Relaxed structures from a DFT study of Ir(cyclo[CCHCHCHCH])(C2H4)2 adsorbed on Ir(211)

They can include metastable forms and reference structures, such as a clean host or a free molecule. Learned potentials proposed many of the starting structures, and made any amorphous part.

A slab (C9H12Ir121), relaxed in rev-vdW-DF2 with the first 60 atoms held:
142
Lattice="13.643 0 0 -2.7286 13.3674 0 0 0 25" pbc="T T F"
Ir 6.822 0 6
Ir -0.273 1.337 6
Ir 6.276 2.674 6
Ir -0.819 4.01 6
Ir 5.73 5.347 6
Ir -1.364 6.684 6
Ir 5.184 8.02 6
Ir -1.91 9.357 6
Ir 4.639 10.694 6
Ir -2.456 12.031 6
Ir 2.183 0.446 6.788
Ir 8.732 1.782 6.788
Ir 1.637 3.119 6.788
Ir 8.186 4.456 6.788
Ir 1.091 5.792 6.788
Ir 7.64 7.129 6.788
Ir 0.546 8.466 6.788
Ir 7.094 9.803 6.788
Ir 0 11.139 6.788
Ir 6.549 12.476 6.788
Ir 11.187 0.891 7.575
Ir 4.093 2.228 7.575
Ir 10.642 3.565 7.575
Ir 3.547 4.901 7.575
Ir 10.096 6.238 7.575
Ir 3.002 7.575 7.575
Ir 9.55 8.912 7.575
Ir 2.456 10.248 7.575
Ir 9.004 11.585 7.575
Ir 1.91 12.922 7.575
Ir 0 0 8.363
Ir 6.549 1.337 8.363
Ir -0.546 2.674 8.363
Ir 6.003 4.01 8.363
Ir -1.091 5.347 8.363
Ir 5.457 6.684 8.363
Ir -1.637 8.02 8.363
Ir 4.912 9.357 8.363
Ir -2.183 10.694 8.363
Ir 4.366 12.031 8.363
Ir 9.004 0.446 9.151
Ir 1.91 1.782 9.151
Ir 8.459 3.119 9.151
Ir 1.364 4.456 9.151
Ir 7.913 5.792 9.151
Ir 0.819 7.129 9.151
Ir 7.367 8.466 9.151
Ir 0.273 9.803 9.151
Ir 6.822 11.139 9.151
Ir -0.273 12.476 9.151
Ir 4.366 0.891 9.938
Ir 10.914 2.228 9.938
Ir 3.82 3.565 9.938
Ir 10.369 4.901 9.938
Ir 3.274 6.238 9.938
Ir 9.823 7.575 9.938
Ir 2.729 8.912 9.938
Ir 9.277 10.248 9.938
Ir 2.183 11.585 9.938
Ir 8.732 12.922 9.938
Ir 13.347 1.335 10.722
Ir 6.253 2.66 10.708
Ir 12.797 4.007 10.73
Ir 5.706 5.343 10.713
Ir 12.256 6.677 10.732
Ir 5.158 8.029 10.696
Ir 11.706 9.349 10.727
Ir 4.607 10.697 10.711
Ir 11.165 12.026 10.72
Ir 4.064 13.358 10.713
Ir 6.516 12.472 11.449
Ir 2.149 0.443 11.464
Ir 8.7 1.778 11.452
Ir 1.608 3.115 11.463
Ir 8.156 4.455 11.471
Ir 1.065 5.783 11.462
Ir 7.615 7.123 11.465
Ir 0.513 8.453 11.459
Ir 7.065 9.798 11.451
Ir -0.036 11.129 11.459
Ir 11.196 0.905 12.257
Ir 4.093 2.25 12.285
Ir 10.65 3.594 12.297
Ir 3.55 4.9 12.253
Ir 10.09 6.235 12.307
Ir 3.002 7.556 12.277
Ir 9.572 8.89 12.293
Ir 2.46 10.22 12.294
Ir 9.019 11.58 12.255
Ir 1.908 12.921 12.278
Ir 6.542 1.328 13.122
Ir 5.987 3.987 13.111
Ir 5.436 6.704 13.081
Ir 4.913 9.368 13.101
Ir 4.36 12.03 13.136
Ir 10.909 13.365 13.145
Ir -0.537 2.684 13.153
Ir -1.077 5.346 13.158
Ir 11.998 8.014 13.153
Ir -2.179 10.684 13.151
Ir 8.978 0.427 13.775
Ir 1.894 1.782 13.788
Ir 8.44 3.048 13.756
Ir 1.389 4.453 13.801
Ir 7.809 5.784 13.838
Ir 0.784 7.123 13.784
Ir 7.33 8.53 13.752
Ir 0.255 9.785 13.784
Ir 6.791 11.15 13.775
Ir -0.299 12.472 13.783
Ir 4.276 0.848 14.5
Ir 10.82 2.163 14.503
Ir 2.676 8.907 14.542
Ir 9.168 10.276 14.501
Ir 2.074 11.562 14.508
Ir 8.632 12.904 14.495
Ir 3.798 3.557 14.615
Ir 10.222 4.839 14.593
Ir 3.225 6.239 14.569
Ir 9.673 7.58 14.592
Ir 5.786 5.428 15.45
C 7.809 5.801 15.986
C 8.877 4.798 16.335
C 8.446 7.117 16.348
C 3.655 7.329 16.303
H 5.729 7.948 16.259
H 3.423 8.488 16.293
H 8.634 3.771 16.615
C 5.111 7.104 16.602
C 4.296 3.205 16.653
C 10.092 5.471 16.716
C 9.822 6.919 16.717
H 7.858 7.983 16.655
H 4.533 2.127 16.767
H 3.335 3.414 17.149
C 5.416 4.103 17.07
H 2.955 6.941 17.06
H 6.361 3.56 17.222
H 10.903 5.026 17.293
H 10.426 7.626 17.287
H 5.299 6.903 17.67
H 5.184 4.697 17.969

A slab (C9H12Ir121), relaxed in rev-vdW-DF2 with the first 60 atoms held:
142
Lattice="13.643 0 0 -2.7286 13.3674 0 0 0 25" pbc="T T F"
Ir 6.822 0 6
Ir -0.273 1.337 6
Ir 6.276 2.674 6
Ir -0.819 4.01 6
Ir 5.73 5.347 6
Ir -1.364 6.684 6
Ir 5.184 8.02 6
Ir -1.91 9.357 6
Ir 4.639 10.694 6
Ir -2.456 12.031 6
Ir 2.183 0.446 6.788
Ir 8.732 1.782 6.788
Ir 1.637 3.119 6.788
Ir 8.186 4.456 6.788
Ir 1.091 5.792 6.788
Ir 7.64 7.129 6.788
Ir 0.546 8.466 6.788
Ir 7.094 9.803 6.788
Ir 0 11.139 6.788
Ir 6.549 12.476 6.788
Ir 11.187 0.891 7.575
Ir 4.093 2.228 7.575
Ir 10.642 3.565 7.575
Ir 3.547 4.901 7.575
Ir 10.096 6.238 7.575
Ir 3.002 7.575 7.575
Ir 9.55 8.912 7.575
Ir 2.456 10.248 7.575
Ir 9.004 11.585 7.575
Ir 1.91 12.922 7.575
Ir 0 0 8.363
Ir 6.549 1.337 8.363
Ir -0.546 2.674 8.363
Ir 6.003 4.01 8.363
Ir -1.091 5.347 8.363
Ir 5.457 6.684 8.363
Ir -1.637 8.02 8.363
Ir 4.912 9.357 8.363
Ir -2.183 10.694 8.363
Ir 4.366 12.031 8.363
Ir 9.004 0.446 9.151
Ir 1.91 1.782 9.151
Ir 8.459 3.119 9.151
Ir 1.364 4.456 9.151
Ir 7.913 5.792 9.151
Ir 0.819 7.129 9.151
Ir 7.367 8.466 9.151
Ir 0.273 9.803 9.151
Ir 6.822 11.139 9.151
Ir -0.273 12.476 9.151
Ir 4.366 0.891 9.938
Ir 10.914 2.228 9.938
Ir 3.82 3.565 9.938
Ir 10.369 4.901 9.938
Ir 3.274 6.238 9.938
Ir 9.823 7.575 9.938
Ir 2.729 8.912 9.938
Ir 9.277 10.248 9.938
Ir 2.183 11.585 9.938
Ir 8.732 12.922 9.938
Ir 6.79 0.003 10.706
Ir 13.347 1.333 10.719
Ir 6.248 2.665 10.711
Ir 12.801 4.01 10.722
Ir 5.708 5.336 10.706
Ir 12.251 6.681 10.729
Ir 5.157 8.016 10.717
Ir 11.708 9.35 10.73
Ir 4.612 10.694 10.708
Ir 11.159 12.024 10.727
Ir 8.698 1.779 11.448
Ir 6.519 12.472 11.449
Ir 2.146 0.436 11.456
Ir 1.602 3.118 11.463
Ir 8.154 4.452 11.45
Ir 1.061 5.79 11.465
Ir 7.617 7.132 11.471
Ir 0.519 8.458 11.46
Ir 7.064 9.798 11.463
Ir -0.034 11.127 11.457
Ir 11.201 0.888 12.254
Ir 4.093 2.223 12.264
Ir 10.65 3.579 12.256
Ir 3.551 4.92 12.275
Ir 10.105 6.268 12.296
Ir 2.995 7.555 12.302
Ir 9.542 8.91 12.306
Ir 2.458 10.234 12.269
Ir 9.025 11.565 12.29
Ir 1.914 12.897 12.285
Ir 6.543 1.336 13.134
Ir 13.091 2.674 13.142
Ir 5.991 4.003 13.127
Ir 5.473 6.662 13.103
Ir 4.9 9.381 13.108
Ir 4.367 12.044 13.092
Ir -2.727 13.36 13.149
Ir -1.086 5.356 13.155
Ir -1.633 8.023 13.159
Ir 11.451 10.692 13.151
Ir 8.973 0.46 13.774
Ir 1.88 1.778 13.78
Ir 8.432 3.1 13.775
Ir 1.36 4.46 13.786
Ir 7.898 5.718 13.754
Ir 0.805 7.138 13.8
Ir 7.275 8.469 13.838
Ir 0.234 9.796 13.783
Ir 6.79 11.212 13.75
Ir -0.294 12.465 13.778
Ir 4.256 0.872 14.5
Ir 10.816 2.212 14.494
Ir 3.726 3.504 14.492
Ir 10.277 4.837 14.503
Ir 2.123 11.598 14.542
Ir 8.626 12.954 14.501
Ir 3.269 6.245 14.588
Ir 9.679 7.512 14.592
Ir 2.648 8.937 14.572
Ir 9.137 10.262 14.593
Ir 5.215 8.116 15.477
H 5.215 10.768 15.896
C 7.271 8.489 15.957
C 3.171 10.135 16.217
H 2.908 11.306 16.228
C 8.324 7.474 16.325
C 7.908 9.798 16.343
H 5.309 5.495 16.435
C 4.651 9.984 16.427
H 3.467 5.861 16.48
C 4.555 6.284 16.493
H 8.07 6.448 16.598
C 9.541 8.139 16.716
C 9.281 9.588 16.718
H 7.323 10.664 16.654
H 2.545 9.767 17.047
H 10.344 7.687 17.299
H 9.887 10.29 17.292
C 4.723 7.367 17.422
H 4.942 9.963 17.487
H 3.831 7.841 17.839
H 5.583 7.346 18.096

A slab (C9H12Ir121), relaxed in rev-vdW-DF2 with the first 60 atoms held:
142
Lattice="13.643 0 0 -2.7286 13.3674 0 0 0 25" pbc="T T F"
Ir 6.822 0 6
Ir -0.273 1.337 6
Ir 6.276 2.674 6
Ir -0.819 4.01 6
Ir 5.73 5.347 6
Ir -1.364 6.684 6
Ir 5.184 8.02 6
Ir -1.91 9.357 6
Ir 4.639 10.694 6
Ir -2.456 12.031 6
Ir 2.183 0.446 6.788
Ir 8.732 1.782 6.788
Ir 1.637 3.119 6.788
Ir 8.186 4.456 6.788
Ir 1.091 5.792 6.788
Ir 7.64 7.129 6.788
Ir 0.546 8.466 6.788
Ir 7.094 9.803 6.788
Ir 0 11.139 6.788
Ir 6.549 12.476 6.788
Ir 11.187 0.891 7.575
Ir 4.093 2.228 7.575
Ir 10.642 3.565 7.575
Ir 3.547 4.901 7.575
Ir 10.096 6.238 7.575
Ir 3.002 7.575 7.575
Ir 9.55 8.912 7.575
Ir 2.456 10.248 7.575
Ir 9.004 11.585 7.575
Ir 1.91 12.922 7.575
Ir 0 0 8.363
Ir 6.549 1.337 8.363
Ir -0.546 2.674 8.363
Ir 6.003 4.01 8.363
Ir -1.091 5.347 8.363
Ir 5.457 6.684 8.363
Ir -1.637 8.02 8.363
Ir 4.912 9.357 8.363
Ir -2.183 10.694 8.363
Ir 4.366 12.031 8.363
Ir 9.004 0.446 9.151
Ir 1.91 1.782 9.151
Ir 8.459 3.119 9.151
Ir 1.364 4.456 9.151
Ir 7.913 5.792 9.151
Ir 0.819 7.129 9.151
Ir 7.367 8.466 9.151
Ir 0.273 9.803 9.151
Ir 6.822 11.139 9.151
Ir -0.273 12.476 9.151
Ir 4.366 0.891 9.938
Ir 10.914 2.228 9.938
Ir 3.82 3.565 9.938
Ir 10.369 4.901 9.938
Ir 3.274 6.238 9.938
Ir 9.823 7.575 9.938
Ir 2.729 8.912 9.938
Ir 9.277 10.248 9.938
Ir 2.183 11.585 9.938
Ir 8.732 12.922 9.938
Ir 13.347 1.335 10.722
Ir 6.253 2.66 10.708
Ir 12.797 4.007 10.73
Ir 5.706 5.344 10.713
Ir 12.256 6.677 10.732
Ir 5.158 8.029 10.697
Ir 11.706 9.349 10.727
Ir 4.607 10.697 10.71
Ir 11.165 12.026 10.72
Ir 4.064 13.358 10.713
Ir 6.516 12.472 11.449
Ir 2.149 0.443 11.464
Ir 8.7 1.778 11.452
Ir 1.608 3.115 11.463
Ir 8.155 4.455 11.471
Ir 1.065 5.783 11.462
Ir 7.615 7.123 11.465
Ir 0.513 8.453 11.459
Ir 7.065 9.798 11.451
Ir -0.036 11.129 11.459
Ir 11.196 0.905 12.257
Ir 4.093 2.25 12.285
Ir 10.65 3.594 12.297
Ir 3.55 4.9 12.254
Ir 10.09 6.235 12.307
Ir 3.002 7.556 12.276
Ir 9.572 8.89 12.293
Ir 2.46 10.22 12.294
Ir 9.019 11.58 12.255
Ir 1.908 12.921 12.277
Ir 6.541 1.328 13.123
Ir 5.987 3.987 13.112
Ir 5.436 6.704 13.081
Ir 4.913 9.368 13.1
Ir 4.36 12.03 13.135
Ir 10.909 13.365 13.145
Ir -0.537 2.684 13.153
Ir -1.077 5.346 13.158
Ir 11.998 8.014 13.153
Ir -2.179 10.684 13.151
Ir 8.978 0.427 13.775
Ir 1.894 1.782 13.788
Ir 8.44 3.048 13.756
Ir 1.389 4.453 13.802
Ir 7.809 5.784 13.837
Ir 0.784 7.123 13.784
Ir 7.331 8.53 13.752
Ir 0.255 9.785 13.784
Ir 6.791 11.15 13.775
Ir -0.299 12.472 13.783
Ir 4.276 0.847 14.5
Ir 10.82 2.163 14.503
Ir 2.676 8.907 14.542
Ir 9.168 10.276 14.501
Ir 2.074 11.562 14.508
Ir 8.632 12.904 14.495
Ir 3.799 3.557 14.616
Ir 10.221 4.838 14.593
Ir 3.224 6.24 14.569
Ir 9.673 7.58 14.592
Ir 5.786 5.427 15.45
C 7.808 5.801 15.986
H 5.732 7.957 16.229
C 8.876 4.796 16.335
C 8.445 7.116 16.348
C 3.66 7.334 16.298
H 3.422 8.493 16.291
H 8.632 3.769 16.613
C 5.119 7.117 16.588
C 4.29 3.215 16.659
C 10.091 5.469 16.716
C 9.822 6.917 16.717
H 7.859 7.982 16.656
H 4.538 2.141 16.773
H 3.322 3.415 17.148
C 5.397 4.125 17.084
H 2.967 6.942 17.06
H 6.343 3.592 17.26
H 10.901 5.024 17.293
H 10.426 7.624 17.287
H 5.315 6.929 17.656
H 5.144 4.73 17.97
